Relaxed point defects in AgCd2AlTe4 (I-42m)

Each is one defect in a periodic cell, named by the atoms that it adds and removes. Nearby atoms may have rearranged, and its site needn't be the most stable one. Unless it was free, the lattice is the bulk crystal's, which may come from another functional.

One interstitial Mg atom (Ag6Al6Cd12MgTe24), loosely relaxed in r2SCAN+rVV10:
49
Lattice="3.2152 -9.6457 -6.2629 3.2152 9.6457 -6.2629 9.6457 -3.2152 6.2629" pbc="T T T"
Cd 6.649 -3.11 -9.322
Te 4.972 4.938 -7.852
Te 4.893 -1.536 -7.78
Te 8.101 -4.927 -7.738
Te 11.415 -1.477 -7.737
Te 7.98 1.521 -7.726
Ag 3.425 3.14 -6.47
Al 6.479 -6.415 -6.351
Ag 9.734 -3.153 -6.352
Al 6.432 -0.049 -6.284
Al 6.419 6.438 -6.258
Ag 9.568 3.162 -6.159
Te 4.898 -4.908 -4.912
Te 7.969 -1.62 -4.88
Te 8.015 -7.883 -4.757
Te 14.43 -1.504 -4.8
Te 4.871 1.46 -4.848
Te 11.335 1.541 -4.766
Te 7.951 4.943 -4.759
Te 4.961 8.089 -4.835
Te 11.327 -4.68 -4.711
Cd 3.3 -6.439 -3.178
Cd 6.401 -3.237 -3.226
Cd 3.093 0.033 -3.206
Cd 9.588 -0.042 -3.24
Cd 6.433 3.132 -3.231
Cd 6.502 -9.629 -3.096
Cd 9.613 -6.053 -3.006
Cd 12.867 -3.064 -3.048
Cd 12.728 3.283 -3.013
Cd 9.694 6.306 -2.977
Te 11.166 -8.055 -1.567
Te 4.636 -1.735 -1.625
Te 8.104 1.626 -1.571
Te 11.107 -1.599 -1.429
Te 1.645 1.645 -1.423
Te 7.931 -4.661 -1.337
Te 10.99 4.546 -1.237
Ag 6.347 -0.158 -0.276
Ag 12.721 6.342 -0.064
Al 9.699 -9.569 0.026
Ag 12.82 -6.368 -0.04
Al 9.587 -3.138 0.024
Al 9.496 2.853 0.519
Te 11.055 -4.765 1.459
Te 11.699 1.642 1.468
Te 8.083 -1.65 1.604
Mg 7.635 1.297 1.606
Cd 9.966 0.183 3.067

One interstitial Mg atom (Ag12Al12Cd24MgTe48, charge +2), relaxed in r2SCAN+rVV10:
97
Lattice="-9.6457 -9.6457 -6.2629 9.6457 -9.6457 -6.2629 6.4305 -6.4305 12.5257" pbc="T T T"
Te -1.682 -17.606 -11.053
Cd -0.01 -16.109 -9.362
Te 4.929 -14.32 -7.83
Te 1.578 -17.739 -7.709
Te -1.541 -14.404 -7.743
Al 0.009 -19.269 -6.26
Ag 3.327 -16.08 -6.269
Al 0.007 -12.886 -6.287
Al 6.422 -12.728 -6.268
Te -4.921 -8.027 -4.859
Te -1.535 -17.742 -4.809
Te 1.574 -14.419 -4.837
Te -1.54 -11.346 -4.818
Te 4.856 -11.286 -4.778
Te 1.576 -7.9 -4.832
Te 4.932 -17.84 -4.709
Te 7.927 -14.313 -4.704
Cd -3.214 -6.434 -3.372
Cd 0.185 -9.751 -3.311
Cd -0.006 -16.051 -3.172
Cd -3.207 -12.897 -3.147
Cd 3.181 -12.862 -3.139
Cd -6.459 -9.65 -3.141
Cd 6.426 -9.614 -3.133
Cd 3.227 -6.394 -3.111
Cd 3.019 -19.402 -2.978
Cd 9.826 -12.75 -2.971
Cd 6.431 -16.077 -2.903
Te -1.715 -8.195 -1.567
Te 4.76 -20.975 -1.471
Te -1.672 -14.546 -1.481
Te -4.781 -11.223 -1.506
Te 8.1 -11.159 -1.462
Te 4.746 -8.098 -1.473
Te 8.154 -17.672 -1.429
Te 1.638 -17.559 -1.443
Te 4.715 -14.491 -1.421
Te 1.664 -11.198 -1.45
Te 1.636 -4.774 -1.447
Ag 6.418 -25.685 0.007
Ag 6.412 -19.302 0.013
Al 3.214 -16.077 0.041
Al 9.649 -16.083 0.031
Ag 0.005 -12.906 -0.003
Ag 6.433 -12.827 0.021
Al -3.216 -9.785 -0.009
Al 3.209 -9.628 -0.01
Mg -3.214 -6.433 -0.006
Ag -0.115 -6.426 -0.006
Ag 6.431 -6.43 -0.015
Al 3.21 -3.237 -0.009
Te 8.071 -21.04 1.436
Te -1.672 -17.614 1.448
Te 11.188 -11.208 1.427
Te 1.638 -8.085 1.427
Te 1.667 -1.667 1.433
Te 1.672 -20.957 1.463
Te 4.761 -17.62 1.477
Te 11.211 -17.622 1.474
Te 1.679 -14.54 1.492
Te 8.103 -14.535 1.459
Te -1.652 -11.229 1.482
Te 4.739 -11.159 1.467
Te 4.753 -4.762 1.453
Cd 9.452 -19.192 2.967
Cd 3.212 -19.298 3.125
Cd 0 -16.095 3.119
Cd 6.43 -16.066 3.125
Cd 12.86 -16.042 3.13
Cd -3.232 -12.893 3.126
Cd 3.228 -12.856 3.122
Cd 9.646 -12.864 3.114
Cd 0.04 -9.659 3.111
Cd 6.439 -9.634 3.11
Cd 3.231 -6.461 3.085
Te 1.523 -17.778 4.782
Te 7.966 -17.73 4.81
Te -1.544 -14.417 4.769
Te 4.89 -14.401 4.784
Te 11.327 -14.379 4.782
Te 1.551 -11.326 4.789
Te 7.982 -11.31 4.755
Te 4.896 -7.969 4.766
Te 1.573 -4.96 4.806
Ag 3.235 -16.114 6.216
Ag 9.65 -16.042 6.241
Al -0.003 -12.877 6.21
Al 6.437 -12.846 6.203
Ag 3.224 -9.628 6.226
Al 6.43 -6.441 6.241
Al 12.854 -12.855 6.271
Ag 9.638 -9.657 6.259
Ag 3.225 -3.251 6.259
Te 4.938 -11.273 7.68
Te 4.898 -4.907 7.715
Cd 6.468 -9.626 9.392
Te 4.776 -8.073 11.037

One interstitial Mg atom (Ag12Al12Cd24MgTe48, charge +1, atomic moments summing to 0.4 μB), loosely relaxed in r2SCAN+rVV10:
97
Lattice="-9.6457 -9.6457 -6.2629 9.6457 -9.6457 -6.2629 6.4305 -6.4305 12.5257" pbc="T T T"
Te -1.675 -17.606 -11.1
Cd -0.042 -16.044 -9.437
Te 1.443 -17.853 -7.849
Te 4.828 -14.441 -7.807
Te -1.525 -14.397 -7.718
Ag 3.061 -16.232 -6.438
Al -6.419 -12.865 -6.272
Al 0.039 -12.844 -6.306
Ag -3.17 -9.688 -6.265
Ag -3.219 -16.051 -6.228
Al 6.291 -13.002 -6.069
Te 1.544 -20.82 -4.801
Te -1.53 -17.746 -4.795
Te -4.891 -14.379 -4.769
Te -7.95 -11.306 -4.827
Te -1.485 -11.347 -4.782
Te -4.88 -8.006 -4.839
Te 1.537 -7.951 -4.795
Te 4.9 -17.716 -4.75
Mg 4.519 -14.753 -4.692
Te 1.569 -14.381 -4.742
Te 8.091 -14.427 -4.724
Te 4.859 -11.195 -4.734
Cd -6.375 -9.681 -3.165
Cd -3.228 -6.443 -3.201
Cd 3.157 -19.281 -3.099
Cd -0.005 -16.118 -3.093
Cd -3.204 -12.85 -3.127
Cd 9.744 -12.821 -3.095
Cd -0.016 -9.592 -3.141
Cd 6.452 -9.544 -3.088
Cd 3.209 -6.42 -3.13
Cd 6.706 -16.179 -3.022
Cd 3.125 -12.579 -3.008
Te 4.722 -14.571 -1.607
Te 4.729 -20.964 -1.495
Te -1.686 -14.552 -1.467
Te 8.089 -11.194 -1.491
Te -1.679 -8.045 -1.471
Te 1.685 -4.738 -1.481
Te 1.646 -17.632 -1.415
Te -4.744 -11.182 -1.443
Te 4.735 -8.066 -1.425
Te 8.19 -17.735 -1.334
Te 1.545 -11.104 -1.328
Ag 6.396 -12.888 -0.081
Al 3.208 -16.069 -0.01
Al 9.686 -16.065 0.042
Al 9.612 -9.678 0.005
Al -3.2 -9.606 -0.038
Al 3.227 -9.621 0.049
Ag 0.068 -6.433 0.002
Ag 6.344 -19.332 0.052
Ag -6.394 -12.878 0.057
Ag -0.089 -12.911 0.085
Te 8.099 -20.997 1.435
Te 8.084 -14.523 1.435
Te 1.686 -20.971 1.479
Te 4.751 -17.578 1.48
Te 11.226 -17.602 1.495
Te 1.697 -14.525 1.475
Te 4.773 -11.209 1.452
Te -1.721 -11.135 1.497
Te 1.705 -8.085 1.522
Cd 3.225 -19.29 3.128
Cd 9.611 -19.28 3.051
Cd 0.019 -16.087 3.126
Cd 6.441 -16.045 3.138
Cd -3.224 -12.872 3.135
Cd 3.24 -12.856 3.149
Cd 9.631 -12.859 3.107
Cd 0.047 -9.673 3.126
Cd 6.437 -9.657 3.124
Cd 12.914 -16.128 3.214
Cd 3.249 -6.411 3.181
Te 1.556 -17.76 4.791
Te 7.998 -17.736 4.773
Te -1.553 -14.43 4.776
Te 4.903 -14.399 4.811
Te 11.321 -14.387 4.758
Te 1.551 -11.348 4.807
Te 7.972 -11.326 4.789
Te 4.913 -7.989 4.802
Te 1.572 -4.884 4.838
Ag 9.641 -16.022 6.241
Al -0.009 -12.899 6.237
Al 12.838 -12.857 6.244
Al 6.427 -12.841 6.27
Ag 9.604 -9.674 6.32
Ag 3.214 -9.644 6.267
Al 6.441 -6.454 6.281
Te 4.898 -11.299 7.739
Te 7.951 -7.986 7.776
Te 4.899 -4.937 7.767
Cd 6.372 -9.615 9.46
Te 4.644 -8.227 11.19
Ag 6.392 -6.475 12.487
